Relaxed point defects in BiAlB2O6 (R-3)

Each is one defect in a periodic cell, named by the atoms that it adds and removes. Nearby atoms may have rearranged, and its site needn't be the most stable one. Unless it was free, the lattice is the bulk crystal's, which may come from another functional.

One O vacancy (Al13B26Bi13O77), relaxed in r2SCAN:
129
Lattice="9.5532 -2.7578 5.1547 -7.1649 -6.8944 5.1547 2.3883 -9.6522 -5.1547" pbc="T T T"
Al 2.487 -7.007 -2.714
Al 0.007 -11.012 -2.573
Al 4.791 -11.045 -2.574
B -0.007 -13.799 -1.489
O -1.026 -9.881 -1.463
O 3.747 -9.852 -1.472
B 7.166 -9.652 -1.482
B 2.393 -9.62 -1.511
O 1.913 -8.321 -1.494
O 3.806 -6.543 -1.467
O -0.477 -12.497 -1.428
O 4.283 -12.495 -1.424
O 1.51 -10.671 -1.445
O 6.28 -10.697 -1.388
B 0.043 -5.407 -1.362
Bi 2.147 -4.372 -0.171
Bi -2.365 -12.389 -0.033
Bi 2.387 -12.398 0.006
Bi 7.164 -12.406 -0.013
Bi -0.003 -8.286 0.036
Bi 4.788 -8.268 0.025
O -3.693 -14.982 1.37
O -1.347 -10.796 1.426
O -3.906 -9.997 1.43
O -1.921 -8.185 1.441
O 0.443 -4.049 1.442
O -1.851 -16.464 1.474
B -2.334 -15.187 1.467
B 2.389 -15.162 1.5
O 1.036 -14.942 1.466
O 5.81 -14.93 1.474
O -1.499 -14.104 1.451
O 3.266 -14.1 1.454
O 8.047 -14.116 1.474
O -4.33 -12.336 1.5
O 0.479 -12.323 1.493
O 5.28 -12.303 1.47
O 10.029 -12.305 1.459
B 0.005 -11.037 1.512
B 4.792 -11.019 1.507
B 9.571 -11.014 1.522
O 3.435 -10.807 1.461
O 8.226 -10.756 1.482
O 0.885 -9.983 1.475
O 10.464 -9.961 1.485
O 5.659 -9.947 1.467
O 2.862 -8.218 1.464
O 7.657 -8.165 1.471
B -2.398 -6.894 1.503
B 2.397 -6.926 1.524
B 7.167 -6.881 1.509
O 1.036 -6.682 1.458
O 5.812 -6.67 1.478
O 3.266 -5.88 1.479
O -1.524 -5.839 1.465
O 5.258 -4.05 1.476
B 0.002 -2.747 1.506
O -1.355 -2.505 1.472
O 0.874 -1.69 1.471
O 3.436 -2.507 1.562
Al -0.003 -13.793 2.589
Al 4.778 -13.779 2.58
Al -2.401 -9.665 2.57
Al 2.397 -9.669 2.594
Al 7.203 -9.621 2.59
Al -0.011 -5.515 2.579
Al 4.756 -5.511 2.573
B 4.779 -16.546 3.648
B -2.432 -12.403 3.626
B 7.181 -12.388 3.647
O -2.88 -11.123 3.633
B 0.009 -8.275 3.643
B 7.149 -4.128 3.635
O 3.9 -17.603 3.688
O 1.355 -16.781 3.682
O 6.132 -16.777 3.684
O -0.47 -15.257 3.714
O 4.307 -15.253 3.705
O 1.508 -13.469 3.718
O 6.291 -13.436 3.7
O -1.086 -12.684 3.709
O 3.74 -12.642 3.698
B 2.384 -12.407 3.665
O 1.912 -11.122 3.707
O 6.733 -11.089 3.702
O -5.671 -9.362 3.672
O -0.874 -9.328 3.67
O 3.923 -9.339 3.699
O 8.81 -9.278 3.738
O -3.428 -8.509 3.673
O 1.365 -8.504 3.703
O 6.159 -8.5 3.716
B -4.782 -8.308 3.656
B 4.798 -8.279 3.664
O -5.271 -7.014 3.706
O -0.468 -6.988 3.689
O 4.317 -6.993 3.714
O 9.022 -6.938 3.659
O -3.276 -5.195 3.697
O 1.505 -5.192 3.678
O 6.276 -5.185 3.708
O -1.04 -4.365 3.696
O 3.732 -4.369 3.728
O 8.507 -4.351 3.659
B 2.377 -4.13 3.655
O 6.678 -2.84 3.678
Bi 2.379 -15.165 5.148
Bi 2.392 -6.886 5.148
Bi -0.064 -11.023 5.163
Bi 4.787 -11.041 5.15
Bi -2.37 -6.951 5.169
Bi 7.125 -6.863 5.188
O 3.407 -13.564 6.6
O 0.864 -12.708 6.591
O 2.88 -10.936 6.591
B 2.39 -9.651 6.635
O 1.035 -9.43 6.596
O 5.8 -9.426 6.618
O -1.489 -8.611 6.573
O 3.261 -8.589 6.608
O 0.487 -6.797 6.606
O 5.245 -6.803 6.615
B 4.762 -13.801 6.655
B -2.415 -9.656 6.674
B 4.773 -5.509 6.67
Al 2.374 -12.391 7.695
Al 0.001 -8.271 7.713
Al 4.772 -8.285 7.741
Bi 2.377 -9.699 10.26
